Relaxed crystal structures

AgCd3Cl8 (C2/m), relaxed in r2SCAN+rVV10:
{"group": "C2/m", "cell": {"a": 12.167, "b": 7.749, "c": 7.341, "beta": 122.7}, "sites": [["Ag", "2a", 0, 0, 0], ["Cd", "2b", 0, 0.5, 0], ["Cd", "4f", 0.25, 0.25, 0.5], ["Cl", "4i", 0.2383, 0, 0.2329], ["Cl", "4i", 0.2435, 0, 0.736], ["Cl", "8j", -0.0019, 0.2568, 0.2478]]}

Ag2TcCl6 (R-3), relaxed in r2SCAN+rVV10:
{"group": "R-3", "cell": {"a": 6.477, "c": 16.687}, "sites": [["Ag", "6c", 0, 0, 0.2306], ["Tc", "3a", 0, 0, 0], ["Cl", "18f", 0.0512, 0.3198, 0.0816]]}

CdMn2Cl6 (P-31m), relaxed in r2SCAN+rVV10:
{"group": "P-31m", "cell": {"a": 6.446, "c": 5.818}, "sites": [["Cd", "1a", 0, 0, 0], ["Mn", "2c", "1/3", "2/3", 0], ["Cl", "6k", 0.3444, 0, 0.2416]]}

AgFeCl5 (C2/c), relaxed in r2SCAN+rVV10:
{"group": "C2/c", "cell": {"a": 9.31, "b": 9.607, "c": 9.35, "beta": 119.07}, "sites": [["Ag", "4a", 0, 0, 0], ["Fe", "4e", 0, 0.418, 0.25], ["Cl", "4e", 0, 0.9289, 0.25], ["Cl", "8f", 0.0303, 0.2948, 0.4567], ["Cl", "8f", 0.2073, 0.431, 0.8425]]}

Ag6MnCl12 (R-3), relaxed in r2SCAN+rVV10:
{"group": "R-3", "cell": {"a": 11.276, "c": 11.548}, "sites": [["Ag", "18f", 0.0292, 0.2629, 0.6457], ["Mn", "3a", 0, 0, 0], ["Cl", "18f", 0.012, 0.2003, 0.3815], ["Cl", "18f", 0.0138, 0.1724, 0.8842]]}

Ag6CrCl12 (R-3), relaxed in r2SCAN+rVV10:
{"group": "R-3", "cell": {"a": 11.142, "c": 11.903}, "sites": [["Ag", "18f", 0.0237, 0.2634, 0.6439], ["Cr", "3a", 0, 0, 0], ["Cl", "18f", 0.0115, 0.1909, 0.376], ["Cl", "18f", 0.0075, 0.1745, 0.885]]}

AgMn3Cl8 (C2/m), relaxed in r2SCAN+rVV10:
{"group": "C2/m", "cell": {"a": 12.719, "b": 7.467, "c": 7.052, "beta": 125.81}, "sites": [["Ag", "2a", 0, 0, 0], ["Mn", "2b", 0, 0.5, 0], ["Mn", "4e", 0.25, 0.25, 0], ["Cl", "4i", 0.2497, 0, 0.2361], ["Cl", "4i", 0.2453, 0, 0.7488], ["Cl", "8j", 0.0034, 0.2817, 0.7616]]}

Ag2MoCl6 (R-3), relaxed in r2SCAN+rVV10:
{"group": "R-3", "cell": {"a": 6.43, "c": 17.118}, "sites": [["Ag", "6c", 0, 0, 0.2092], ["Mo", "3a", 0, 0, 0], ["Cl", "18f", 0.0466, 0.3241, 0.0806]]}

Ag2CrCl6 (P-1), relaxed in r2SCAN+rVV10:
{"group": "P-1", "cell": {"a": 6.346, "b": 6.374, "c": 6.703, "alpha": 117.88, "beta": 91.58, "gamma": 116.79}, "sites": [["Ag", "2i", 0.3241, 0.6601, 0.9888], ["Cr", "1a", 0, 0, 0], ["Cl", "2i", 0.1069, 0.8847, 0.2547], ["Cl", "2i", 0.2083, 0.8288, 0.7495], ["Cl", "2i", 0.3674, 0.448, 0.2265]]}
